Relaxed structures from a DFT study of Al2Cl6 adsorbed on hydroxylated α-Al2O3(0001), with 15.3 bridging OH per nm²

They can include metastable forms and reference structures, such as a clean host or a free molecule. Learned potentials proposed many of the starting structures, and made any amorphous part.

A slab (Al51Cl6H21O84), relaxed in r2SCAN+rVV10 with the first 35 atoms held:
162
Lattice="12.5758 0 0 -6.2879 10.891 0 0 0 28" pbc="T T F"
Al 0.001 0 5
Al 8.085 1.556 5
Al 3.594 3.112 5
Al -0.897 4.668 5
Al 7.187 6.224 5
Al 2.696 7.78 5
Al -1.796 9.335 5
O 11.002 0.59 5.137
O 1.299 1.069 5.137
O 3.871 1.453 5.137
O 6.511 2.146 5.137
O 9.383 2.625 5.137
O -0.621 3.009 5.137
O 2.019 3.702 5.137
O 4.892 4.181 5.137
O 7.464 4.565 5.137
O -2.472 5.258 5.137
O 0.401 5.737 5.137
O 2.972 6.121 5.137
O 5.612 6.814 5.137
O -4.091 7.293 5.137
O -1.519 7.677 5.137
O 1.121 8.369 5.137
O 3.994 8.848 5.137
O 6.565 9.233 5.137
O -3.37 9.925 5.137
O -0.498 10.404 5.137
O 2.074 10.789 5.137
Al 5.391 1.038 6.002
Al 0.899 2.594 6.002
Al 8.984 4.149 6.002
Al 4.492 5.705 6.002
Al 0.001 7.261 6.002
Al -4.49 8.817 6.002
Al 3.594 10.373 6.002
Al 2.695 0.52 6.275
Al 10.778 2.077 6.282
Al 6.292 3.632 6.282
Al 1.797 5.191 6.283
Al -2.695 6.738 6.283
Al 5.388 8.296 6.283
Al 0.903 9.853 6.283
O 4.274 0.064 7.284
O 6.79 0.554 7.282
O 9.602 0.928 7.28
O -0.217 1.625 7.277
O 2.298 2.117 7.278
O 5.108 2.487 7.272
O 7.873 3.172 7.277
O 10.384 3.671 7.275
O 0.612 4.048 7.282
O 3.372 4.737 7.278
O 5.889 5.225 7.273
O 8.699 5.599 7.275
O -1.115 6.295 7.285
O 1.397 6.786 7.282
O 4.207 7.157 7.279
O 6.97 7.844 7.282
O -3.093 8.34 7.279
O -0.282 8.716 7.283
O 2.481 9.399 7.284
O 4.997 9.888 7.282
O -4.776 10.268 7.282
Al 12.567 0.001 8.14
Al 3.598 3.124 8.139
Al -1.79 9.329 8.139
Al 8.097 1.554 8.158
Al -0.907 4.673 8.161
Al 7.186 6.211 8.154
Al 2.697 7.779 8.166
Al 5.415 1.044 8.6
Al 0.88 2.62 8.602
Al 8.984 4.141 8.619
Al 4.49 5.712 8.619
Al 0.001 7.262 8.625
Al -4.504 8.789 8.599
Al 3.592 10.367 8.627
O 1.106 0.965 9.439
O 3.875 1.684 9.433
O 8.359 0.116 9.472
O 11.2 0.474 9.467
O 6.707 2.033 9.453
O 9.212 2.509 9.469
O -0.627 3.234 9.467
O 2.203 3.584 9.477
O 4.708 4.069 9.45
O 7.456 4.771 9.454
O -2.285 5.144 9.462
O 0.217 5.631 9.472
O 2.968 6.35 9.466
O 5.798 6.699 9.465
O 8.298 7.175 9.455
O -1.534 7.911 9.472
O 1.297 8.266 9.481
O 3.815 8.741 9.477
O 6.594 9.45 9.496
O -3.197 9.822 9.462
O -0.707 10.311 9.492
Al 2.695 0.556 10.19
Al 10.791 2.069 10.418
Al 6.296 3.606 10.417
Al 1.804 5.205 10.407
Al -2.708 6.724 10.399
Al 5.393 8.275 10.433
Al 0.902 9.857 10.426
Al 8.072 1.571 10.729
Al 3.606 3.167 10.715
Al -0.906 4.686 10.739
Al 7.156 6.186 10.72
Al 2.68 7.809 10.749
Al -1.811 9.352 10.709
Al 6.275 10.87 10.715
O -0.351 1.529 11.536
O 5.106 2.624 11.517
O 4.004 0.052 11.649
O 6.904 0.463 11.587
O 9.605 1.095 11.588
O 2.441 1.99 11.618
H 1.543 2.398 11.627
O 7.668 3.083 11.62
O -2.036 3.554 11.605
O 0.648 4.207 11.579
O 3.168 4.657 11.615
O 6.014 5.074 11.582
O 8.71 5.776 11.551
O -1.334 6.224 11.611
O 1.534 6.681 11.608
O 4.207 7.328 11.59
O 6.725 7.668 11.641
O -3.031 8.295 11.57
O -0.316 8.913 11.599
O 2.256 9.326 11.637
O 5.197 9.758 11.611
H 4.797 0.635 11.685
H 8.401 3.718 11.668
H 3.921 5.269 11.689
H -0.58 6.834 11.667
H -4.309 9.64 11.657
H 2.993 9.956 11.699
O -4.66 10.554 11.669
H 7.521 8.122 11.917
H 7.138 0.272 12.498
H 9.699 1.328 12.513
H -0.307 1.546 12.506
H 5.199 2.646 12.479
H -1.814 3.413 12.527
H 0.794 4.424 12.502
H 6.269 4.88 12.489
H 8.794 5.941 12.498
H 1.864 6.438 12.477
H 4.419 7.524 12.508
H -2.802 8.086 12.485
H -0.144 9.075 12.527
H 5.418 9.538 12.529
Al 2.662 0.699 13.003
Cl 0.934 1.347 14.224
Cl 4.277 1.52 14.236
Cl -3.456 9.428 14.347
Cl 7.961 6.21 14.609
Cl 5.564 8.795 14.604
Al 7.503 8.195 15.309
Cl 7.71 8.412 17.373

A slab (Al51Cl6H21O84), relaxed in r2SCAN+rVV10 with the first 35 atoms held:
162
Lattice="12.5758 0 0 -6.2879 10.891 0 0 0 28" pbc="T T F"
Al 0.001 0 5
Al 8.085 1.556 5
Al 3.594 3.112 5
Al -0.897 4.668 5
Al 7.187 6.224 5
Al 2.696 7.78 5
Al -1.796 9.335 5
O 11.002 0.59 5.137
O 1.299 1.069 5.137
O 3.871 1.453 5.137
O 6.511 2.146 5.137
O 9.383 2.625 5.137
O -0.621 3.009 5.137
O 2.019 3.702 5.137
O 4.892 4.181 5.137
O 7.464 4.565 5.137
O -2.472 5.258 5.137
O 0.401 5.737 5.137
O 2.972 6.121 5.137
O 5.612 6.814 5.137
O -4.091 7.293 5.137
O -1.519 7.677 5.137
O 1.121 8.369 5.137
O 3.994 8.848 5.137
O 6.565 9.233 5.137
O -3.37 9.925 5.137
O -0.498 10.404 5.137
O 2.074 10.789 5.137
Al 5.391 1.038 6.002
Al 0.899 2.594 6.002
Al 8.984 4.149 6.002
Al 4.492 5.705 6.002
Al 0.001 7.261 6.002
Al -4.49 8.817 6.002
Al 3.594 10.373 6.002
Al 2.696 0.52 6.279
Al 10.778 2.074 6.28
Al 6.29 3.631 6.282
Al 1.801 5.188 6.278
Al -2.695 6.742 6.283
Al 5.389 8.297 6.279
Al 0.901 9.854 6.284
O 4.277 0.061 7.287
O 6.786 0.552 7.283
O 9.595 0.933 7.273
O -0.218 1.624 7.269
O 2.301 2.111 7.272
O 5.105 2.482 7.278
O 7.87 3.178 7.277
O 10.38 3.682 7.285
O 0.616 4.049 7.277
O 3.381 4.732 7.27
O 5.893 5.225 7.272
O 8.706 5.604 7.287
O -1.114 6.29 7.289
O 1.395 6.777 7.28
O 4.209 7.153 7.274
O 6.971 7.847 7.272
O -3.088 8.346 7.295
O -0.287 8.711 7.292
O 2.479 9.397 7.276
O 4.991 9.892 7.269
O -4.769 10.268 7.286
Al 12.562 0.001 8.143
Al 3.596 3.114 8.143
Al -0.892 4.669 8.148
Al 7.18 6.224 8.147
Al 8.088 1.555 8.155
Al 2.7 7.773 8.153
Al -1.79 9.34 8.161
Al 5.398 1.033 8.614
Al 0.897 2.602 8.599
Al 8.984 4.15 8.62
Al 4.491 5.697 8.613
Al 0.01 7.255 8.62
Al -4.5 8.835 8.61
Al 3.585 10.364 8.613
O 1.092 0.962 9.431
O -0.632 3.227 9.438
O 2.224 3.585 9.432
O 4.718 4.059 9.449
O 8.279 7.201 9.442
O 8.36 0.117 9.46
O 11.179 0.469 9.454
O 3.873 1.638 9.476
O 6.702 2.031 9.456
O 9.201 2.517 9.457
O 7.467 4.792 9.459
O -2.269 5.172 9.511
O 0.204 5.629 9.499
O 2.973 6.335 9.454
O 5.796 6.693 9.462
O -1.522 7.867 9.497
O 1.314 8.256 9.453
O 3.814 8.733 9.458
O 6.556 9.454 9.452
O -3.158 9.828 9.516
O -0.695 10.291 9.505
Al 2.629 0.542 10.336
Al -2.771 6.757 10.339
Al 10.773 2.057 10.391
Al 6.304 3.622 10.4
Al 1.832 5.168 10.401
Al 5.389 8.287 10.397
Al 0.93 9.841 10.41
Al 12.542 0.004 10.717
Al 8.069 1.569 10.73
Al 3.6 3.119 10.711
Al -0.882 4.625 10.713
Al 7.152 6.229 10.726
Al 2.685 7.787 10.724
Al -1.766 9.309 10.749
O 2.452 1.978 11.526
O 5.139 2.643 11.54
O 0.672 4.154 11.512
O 8.729 5.793 11.54
O -4.743 10.444 11.517
O 6.922 0.444 11.573
H 5.018 0.565 11.63
O 9.606 1.095 11.564
O -0.426 1.528 11.593
H 0.315 2.153 11.623
O 7.675 3.095 11.613
O -2.046 3.552 11.578
O 3.185 4.626 11.609
O 6.043 5.103 11.607
O 1.54 6.653 11.559
O 4.221 7.31 11.56
O 6.767 7.759 11.611
O -2.891 8.185 11.585
H 7.5 8.394 11.633
O -0.23 8.844 11.563
O 2.287 9.308 11.614
O 5.144 9.77 11.602
H 8.436 3.697 11.658
H 3.928 5.246 11.683
H -0.366 6.726 11.727
H 3.034 9.927 11.672
O -1.121 6.108 11.917
O -2.038 10.869 11.872
H 7.13 0.215 12.487
H 9.772 1.306 12.484
H 2.543 1.934 12.485
H 5.22 2.847 12.476
H -1.738 3.293 12.458
H 0.873 4.157 12.45
H 6.368 4.836 12.471
H 8.817 6.018 12.477
H 1.725 6.494 12.491
H 4.376 7.505 12.484
H -2.927 8.027 12.534
H -0.018 8.98 12.493
H 5.463 9.524 12.474
H -4.633 10.527 12.472
Al 4.18 0.116 13.709
Al -1.119 5.856 13.739
Cl 3.813 2.132 14.339
Cl -0.76 3.831 14.355
Cl -3.761 9.844 14.377
Cl -3.03 6.475 14.463
Cl 0.499 7.008 14.489
Cl -0.23 10.382 14.484

A slab (Al49H21O84), relaxed in r2SCAN+rVV10 with the first 35 atoms held:
154
Lattice="12.5758 0 0 -6.2879 10.891 0 0 0 24" pbc="T T F"
Al 0.001 0 5
Al 8.085 1.556 5
Al 3.594 3.112 5
Al -0.897 4.668 5
Al 7.187 6.224 5
Al 2.696 7.78 5
Al -1.796 9.335 5
O 11.002 0.59 5.137
O 1.299 1.069 5.137
O 3.871 1.453 5.137
O 6.511 2.146 5.137
O 9.383 2.625 5.137
O -0.621 3.009 5.137
O 2.019 3.702 5.137
O 4.892 4.181 5.137
O 7.464 4.565 5.137
O -2.472 5.258 5.137
O 0.401 5.737 5.137
O 2.972 6.121 5.137
O 5.612 6.814 5.137
O -4.091 7.293 5.137
O -1.519 7.677 5.137
O 1.121 8.369 5.137
O 3.994 8.848 5.137
O 6.565 9.233 5.137
O -3.37 9.925 5.137
O -0.498 10.404 5.137
O 2.074 10.789 5.137
Al 5.391 1.038 6.002
Al 0.899 2.594 6.002
Al 8.984 4.149 6.002
Al 4.492 5.705 6.002
Al 0.001 7.261 6.002
Al -4.49 8.817 6.002
Al 3.594 10.373 6.002
Al 2.695 0.521 6.283
Al 10.781 2.075 6.28
Al 6.287 3.63 6.28
Al 1.798 5.186 6.282
Al -2.694 6.742 6.28
Al 5.391 8.298 6.28
Al 0.898 9.854 6.28
O 4.275 0.067 7.278
O 6.791 0.558 7.275
O 9.6 0.933 7.28
O -0.219 1.622 7.284
O 2.294 2.114 7.28
O 5.106 2.489 7.278
O 7.872 3.176 7.281
O 10.383 3.67 7.28
O 0.611 4.045 7.277
O 3.38 4.734 7.277
O 5.893 5.226 7.275
O 8.701 5.6 7.281
O -1.116 6.29 7.282
O 1.398 6.784 7.278
O 4.21 7.158 7.277
O 6.972 7.843 7.278
O -3.092 8.339 7.28
O -0.286 8.711 7.279
O 2.48 9.401 7.281
O 4.994 9.895 7.28
O -4.775 10.268 7.28
Al 0.003 0.003 8.15
Al 8.085 1.551 8.145
Al 7.187 6.222 8.145
Al 2.697 7.777 8.148
Al -1.798 9.341 8.149
Al 3.592 3.109 8.159
Al -0.895 4.666 8.15
Al 5.379 1.041 8.614
Al 0.901 2.593 8.621
Al 8.984 4.145 8.611
Al 4.487 5.699 8.606
Al -0.004 7.266 8.61
Al -4.484 8.822 8.612
Al 3.596 10.372 8.611
O 2.202 3.615 9.447
O 8.37 0.12 9.469
O 11.184 0.466 9.484
O 1.099 0.962 9.479
O 3.869 1.683 9.462
O 6.7 2.029 9.46
O 9.207 2.519 9.473
O -0.618 3.226 9.478
O 4.708 4.076 9.462
O 7.461 4.778 9.462
O -2.286 5.141 9.469
O 0.211 5.636 9.464
O 2.973 6.354 9.455
O 5.796 6.691 9.463
O 8.295 7.185 9.471
O -1.527 7.902 9.47
O 1.305 8.261 9.468
O 3.811 8.745 9.467
O 6.562 9.434 9.458
O -3.19 9.821 9.477
O -0.674 10.297 9.452
Al 10.79 2.064 10.392
Al 6.28 3.612 10.39
Al 1.806 5.197 10.378
Al -2.696 6.739 10.376
Al 5.39 8.28 10.378
Al 0.901 9.852 10.388
Al 2.7 0.565 10.462
Al 8.06 1.569 10.706
Al 3.57 3.141 10.737
Al -0.906 4.692 10.721
Al 7.155 6.202 10.711
Al 2.676 7.805 10.719
Al -1.808 9.377 10.705
Al -6.265 10.862 10.71
O 5.117 2.643 11.548
O 6.942 0.439 11.605
O 9.582 1.138 11.637
O -0.398 1.505 11.62
O 2.471 2.035 11.604
O 7.669 3.091 11.624
O -2.014 3.554 11.637
H 8.409 3.72 11.628
O 0.637 4.238 11.577
O 3.178 4.681 11.611
O 6.031 5.09 11.604
H 3.933 5.293 11.631
O 8.711 5.765 11.556
O -1.333 6.225 11.622
O 1.55 6.68 11.606
H -0.583 6.843 11.649
O 4.218 7.322 11.565
O 6.757 7.715 11.638
H 7.584 8.211 11.627
O -2.987 8.268 11.62
O -0.285 8.874 11.568
O 2.274 9.321 11.631
O 5.18 9.753 11.632
O -4.755 10.533 11.632
O -2.202 10.875 11.609
H 4.803 0.631 11.689
H 1.556 2.33 11.71
H 3.022 9.937 11.68
H -4.292 9.759 11.958
H 7.344 0.159 12.431
H -1.548 3.332 12.446
H 6.389 4.805 12.447
H 1.955 6.388 12.426
H -2.594 7.982 12.449
H 5.625 9.434 12.422
H 11.809 1.22 12.46
H 9.552 1.638 12.456
H 5.235 2.823 12.48
H 0.798 4.539 12.471
H 8.894 5.961 12.474
H 4.376 7.589 12.469
H -0.134 9.163 12.468

The free adsorbate (Al2Cl6), relaxed in r2SCAN+rVV10:
8
Al2Cl6
Al -0.674 -1.414 0.203
Cl 0.539 -3.047 0.6
Cl -2.733 -1.598 0.057
Cl 0.112 -0.281 -1.592
Al 0.673 1.414 -0.201
Cl -0.506 3.072 -0.598
Cl 2.736 1.558 -0.058
Cl -0.148 0.297 1.59
